Relaxed structures: amorphous Hf2Tm2O7 on 4H-SiC

The learned potential PET-MAD made the insulator by melting and quenching. DFT then relaxed each cell, the stacks only partly.

A periodic stack with two interfaces, and hydrogen caps where the channel is cut (C120H24Hf16O68Si120Tm16), relaxed in r2SCAN:
364
Lattice="9.2284 5.328 0 -9.2284 5.328 0 0 0 43.8429" pbc="T T T"
Si -4.561 2.642 0.035
Si 1.605 2.635 0.015
Si -3.058 5.307 0.003
Si 0.032 5.307 0.002
Si 3.127 5.285 -0.003
Si 1.63 7.949 0.009
C 0.026 1.745 0.526
C -4.587 4.419 0.636
C -1.514 4.431 0.632
C 1.575 4.413 0.616
C 4.653 4.42 0.633
C -6.093 7.092 0.607
C -3.031 7.096 0.572
C 0.055 7.086 0.6
C 3.138 7.062 0.635
C 6.196 7.072 0.607
C -1.495 9.748 0.621
C 1.582 9.729 0.63
Si 0.001 1.768 2.482
Si -4.612 4.436 2.517
Si -1.536 4.438 2.513
Si 1.546 4.434 2.511
Si 4.62 4.435 2.511
Si -6.139 7.105 2.506
Si -3.069 7.105 2.494
Si 0.008 7.103 2.504
Si 3.088 7.096 2.52
Si 6.161 7.096 2.507
Si -1.529 9.765 2.504
Si 1.543 9.758 2.509
C -1.538 0.888 3.142
C 1.538 0.888 3.142
C -6.152 3.552 3.142
C -3.076 3.552 3.142
C 0 3.552 3.142
C 3.076 3.552 3.142
C 6.152 3.552 3.142
C -4.614 6.216 3.142
C -1.538 6.216 3.142
C 1.538 6.216 3.142
C 4.614 6.216 3.142
C 0 8.88 3.142
Si -1.538 0.888 5.036
Si 1.538 0.888 5.036
Si -6.152 3.552 5.036
Si -3.076 3.552 5.036
Si 0 3.552 5.036
Si 3.076 3.552 5.036
Si 6.152 3.552 5.036
Si -4.614 6.216 5.036
Si -1.538 6.216 5.036
Si 1.538 6.216 5.036
Si 4.614 6.216 5.036
Si 0 8.88 5.036
C -3.076 1.776 5.666
C 0 1.776 5.666
C 3.076 1.776 5.666
C -7.69 4.44 5.666
C -4.614 4.44 5.666
C -1.538 4.44 5.666
C 1.538 4.44 5.666
C 4.614 4.44 5.666
C 7.69 4.44 5.666
C -3.076 7.104 5.666
C 0 7.104 5.666
C 3.076 7.104 5.666
Si -3.076 1.776 7.554
Si 0 1.776 7.554
Si 3.076 1.776 7.554
Si -7.69 4.44 7.554
Si -4.614 4.44 7.554
Si -1.538 4.44 7.554
Si 1.538 4.44 7.554
Si 4.614 4.44 7.554
Si 7.69 4.44 7.554
Si -3.076 7.104 7.554
Si 0 7.104 7.554
Si 3.076 7.104 7.554
C 0 0 8.178
C -4.614 2.664 8.178
C -1.538 2.664 8.178
C 1.538 2.664 8.178
C 4.614 2.664 8.178
C -6.152 5.328 8.178
C -3.076 5.328 8.178
C 0 5.328 8.178
C 3.076 5.328 8.178
C 6.152 5.328 8.178
C -1.538 7.992 8.178
C 1.538 7.992 8.178
Si 0 0 10.071
Si -4.614 2.664 10.071
Si -1.538 2.664 10.071
Si 1.538 2.664 10.071
Si 4.614 2.664 10.071
Si -6.152 5.328 10.071
Si -3.076 5.328 10.071
Si 0 5.328 10.071
Si 3.076 5.328 10.071
Si 6.152 5.328 10.071
Si -1.538 7.992 10.071
Si 1.538 7.992 10.071
C -3.076 1.776 10.702
C 0 1.776 10.702
C 3.076 1.776 10.702
C -7.69 4.44 10.702
C -4.614 4.44 10.702
C -1.538 4.44 10.702
C 1.538 4.44 10.702
C 4.614 4.44 10.702
C 7.69 4.44 10.702
C -3.076 7.104 10.702
C 0 7.104 10.702
C 3.076 7.104 10.702
H -3.076 1.776 11.772
H 0 1.776 11.772
H 3.076 1.776 11.772
H -7.69 4.44 11.772
H -4.614 4.44 11.772
H -1.538 4.44 11.772
H 1.538 4.44 11.772
H 4.614 4.44 11.772
H 7.69 4.44 11.772
H -3.076 7.104 11.772
H 0 7.104 11.772
H 3.076 7.104 11.772
H -3.076 1.776 15.632
H 0 1.776 15.632
H 3.076 1.776 15.632
H -7.69 4.44 15.632
H -4.614 4.44 15.632
H -1.538 4.44 15.632
H 1.538 4.44 15.632
H 4.614 4.44 15.632
H 7.69 4.44 15.632
H -3.076 7.104 15.632
H 0 7.104 15.632
H 3.076 7.104 15.632
C -3.076 1.776 16.702
C 0 1.776 16.702
C 3.076 1.776 16.702
C -7.69 4.44 16.702
C -4.614 4.44 16.702
C -1.538 4.44 16.702
C 1.538 4.44 16.702
C 4.614 4.44 16.702
C 7.69 4.44 16.702
C -3.076 7.104 16.702
C 0 7.104 16.702
C 3.076 7.104 16.702
Si 0 0 17.333
Si -4.614 2.664 17.333
Si -1.538 2.664 17.333
Si 1.538 2.664 17.333
Si 4.614 2.664 17.333
Si -6.152 5.328 17.333
Si -3.076 5.328 17.333
Si 0 5.328 17.333
Si 3.076 5.328 17.333
Si 6.152 5.328 17.333
Si -1.538 7.992 17.333
Si 1.538 7.992 17.333
C 0 0 19.227
C -4.614 2.664 19.227
C -1.538 2.664 19.227
C 1.538 2.664 19.227
C 4.614 2.664 19.227
C -6.152 5.328 19.227
C -3.076 5.328 19.227
C 0 5.328 19.227
C 3.076 5.328 19.227
C 6.152 5.328 19.227
C -1.538 7.992 19.227
C 1.538 7.992 19.227
Si -3.076 1.776 19.85
Si 0 1.776 19.85
Si 3.076 1.776 19.85
Si -7.69 4.44 19.85
Si -4.614 4.44 19.85
Si -1.538 4.44 19.85
Si 1.538 4.44 19.85
Si 4.614 4.44 19.85
Si 7.69 4.44 19.85
Si -3.076 7.104 19.85
Si 0 7.104 19.85
Si 3.076 7.104 19.85
C -3.076 1.776 21.738
C 0 1.776 21.738
C 3.076 1.776 21.738
C -7.69 4.44 21.738
C -4.614 4.44 21.738
C -1.538 4.44 21.738
C 1.538 4.44 21.738
C 4.614 4.44 21.738
C 7.69 4.44 21.738
C -3.076 7.104 21.738
C 0 7.104 21.738
C 3.076 7.104 21.738
Si -1.538 0.888 22.369
Si 1.538 0.888 22.369
Si -6.152 3.552 22.369
Si -3.076 3.552 22.369
Si 0 3.552 22.369
Si 3.076 3.552 22.369
Si 6.152 3.552 22.369
Si -4.614 6.216 22.369
Si -1.538 6.216 22.369
Si 1.538 6.216 22.369
Si 4.614 6.216 22.369
Si 0 8.88 22.369
C -1.538 0.888 24.262
C 1.538 0.888 24.262
C -6.152 3.552 24.262
C -3.076 3.552 24.262
C 0 3.552 24.262
C 3.076 3.552 24.262
C 6.152 3.552 24.262
C -4.614 6.216 24.262
C -1.538 6.216 24.262
C 1.538 6.216 24.262
C 4.614 6.216 24.262
C 0 8.88 24.262
Si -0.011 1.772 24.892
Si 3.063 1.786 24.895
Si -4.622 4.442 24.891
Si -1.537 4.449 24.9
Si 1.532 4.445 24.92
Si 4.617 4.439 24.916
Si 7.684 4.442 24.887
Si -3.091 7.108 24.909
Si -0.006 7.111 24.887
Si 3.067 7.103 24.894
Si 6.142 7.107 24.896
Si 1.535 9.764 24.883
C -3.135 1.809 26.797
C -0.068 1.771 26.768
C 2.999 1.818 26.78
C -4.667 4.462 26.792
C -1.561 4.482 26.804
C 1.499 4.473 26.847
C 4.608 4.456 26.834
C 7.656 4.456 26.756
C -3.145 7.124 26.828
C -0.047 7.148 26.768
C 3.025 7.109 26.799
C 1.519 9.767 26.77
Si -1.591 2.694 27.38
Si 1.423 2.678 27.442
Si -3.124 5.345 27.402
Si 3.065 5.334 27.434
Si -6.226 5.385 27.372
Si 6.171 5.369 27.445
Si -1.599 8.029 27.394
Si 1.481 8.007 27.401
Si 4.544 8.01 27.404
Si -0.024 10.629 27.398
Si 4.517 2.675 27.471
Si -0.035 5.41 27.456
O -1.639 2.742 29.019
O -6.234 5.492 29.021
O -1.601 8.046 29.031
O 0.028 10.493 29.002
O 1.213 2.643 29.052
O 4.319 2.712 29.12
O -3.201 5.242 29.064
O 3.201 5.403 29.097
O 6.311 5.446 29.086
O -0.111 5.632 29.098
O 1.436 7.902 29.098
O 4.339 8.081 29.081
Hf -4.857 4.582 30.156
Tm -0.907 1.161 30.265
Tm 4.974 4.347 30.326
Tm -1.432 4.483 30.348
Hf 2.848 6.981 30.36
Hf -0.297 7.605 30.423
Tm 2.489 2.123 30.611
O -3.319 4.314 31.523
O -5.441 5.976 31.54
O 3.341 8.668 31.466
O -0.723 3.017 31.627
O 4.242 6.066 31.604
O -1.279 6.312 31.634
O 1.339 6.695 31.579
O -3.004 8.508 31.62
O 0.876 1.058 31.74
O 3.222 3.714 31.873
O -0.161 8.945 31.986
O 7.014 6.139 32.05
Tm -3.41 6.434 32.306
Tm -3.802 2.399 32.505
Tm -7.403 4.732 32.561
Hf 7.151 4.27 33.025
Hf -0.692 2.021 33.33
Hf 3.501 5.059 33.316
Tm 0.114 6.805 33.553
O -2.395 2.809 34.037
O 5.243 4.323 33.969
O 4 7.131 34.04
O 8.482 5.458 34.167
O -3.712 6.072 34.271
O -1.527 8.156 34.321
O 1.785 5.381 34.428
O -7.012 5.488 34.428
O 0.713 2.763 34.577
O -1.028 5.317 34.563
O 1.186 8.098 35.196
Tm -2.952 4.479 35.484
Tm -3.472 7.79 35.594
Hf 1.982 1.617 35.703
Hf 3.103 7.657 35.717
Hf 0.26 4.487 35.797
Tm -0.405 9.561 35.864
O 3.731 2.327 36.119
O -5.135 3.827 36.609
O -1.351 3.512 36.686
O 6.823 4.084 36.688
O 0.613 0.617 36.886
O -2.796 6.174 36.913
O 3.481 6.174 36.936
O 1.357 3.336 37.153
O 0.05 5.78 37.455
Tm -0.221 2.236 38.057
Tm 5.522 4.908 38.188
Tm 2.002 5.403 38.33
Hf -1.768 5.898 38.563
Tm -5.473 4.746 38.685
O -3.558 5.249 39.449
O 5.121 3.249 39.488
O 7.048 5.066 39.542
O -1.399 7.536 39.601
O -1.354 4.054 39.668
O -7.477 4.42 39.672
O 3.847 5.372 39.667
O 1.726 6.975 39.727
O -4.805 3 39.781
O -6.173 6.881 39.804
O 1.613 4.022 39.893
O 0.14 1.751 40.081
Hf 3.428 3.38 40.614
Tm 0.389 8.294 40.662
Hf -3.207 3.812 40.881
Hf -7.596 5.956 40.907
Hf 3.341 6.924 40.916
Hf -2.673 9.011 40.855
Hf 0.062 3.57 41.059
O -1.628 2.835 42.142
O 4.734 2.814 42.13
O 0.19 10.378 42.139
O -4.499 2.624 42.219
O 1.669 2.609 42.166
O 6.21 5.142 42.197
O -3.134 5.212 42.215
O 0.053 5.203 42.218
O -6.186 5.346 42.227
O 3.172 5.252 42.182
O 1.816 7.819 42.208
O -1.366 8.065 42.177
Si -1.539 2.667 43.814
Si -6.116 5.301 43.838
Si 6.194 5.284 43.815
Si -4.557 7.999 43.798
Si -1.468 7.984 43.824
Si 0.051 10.571 43.779
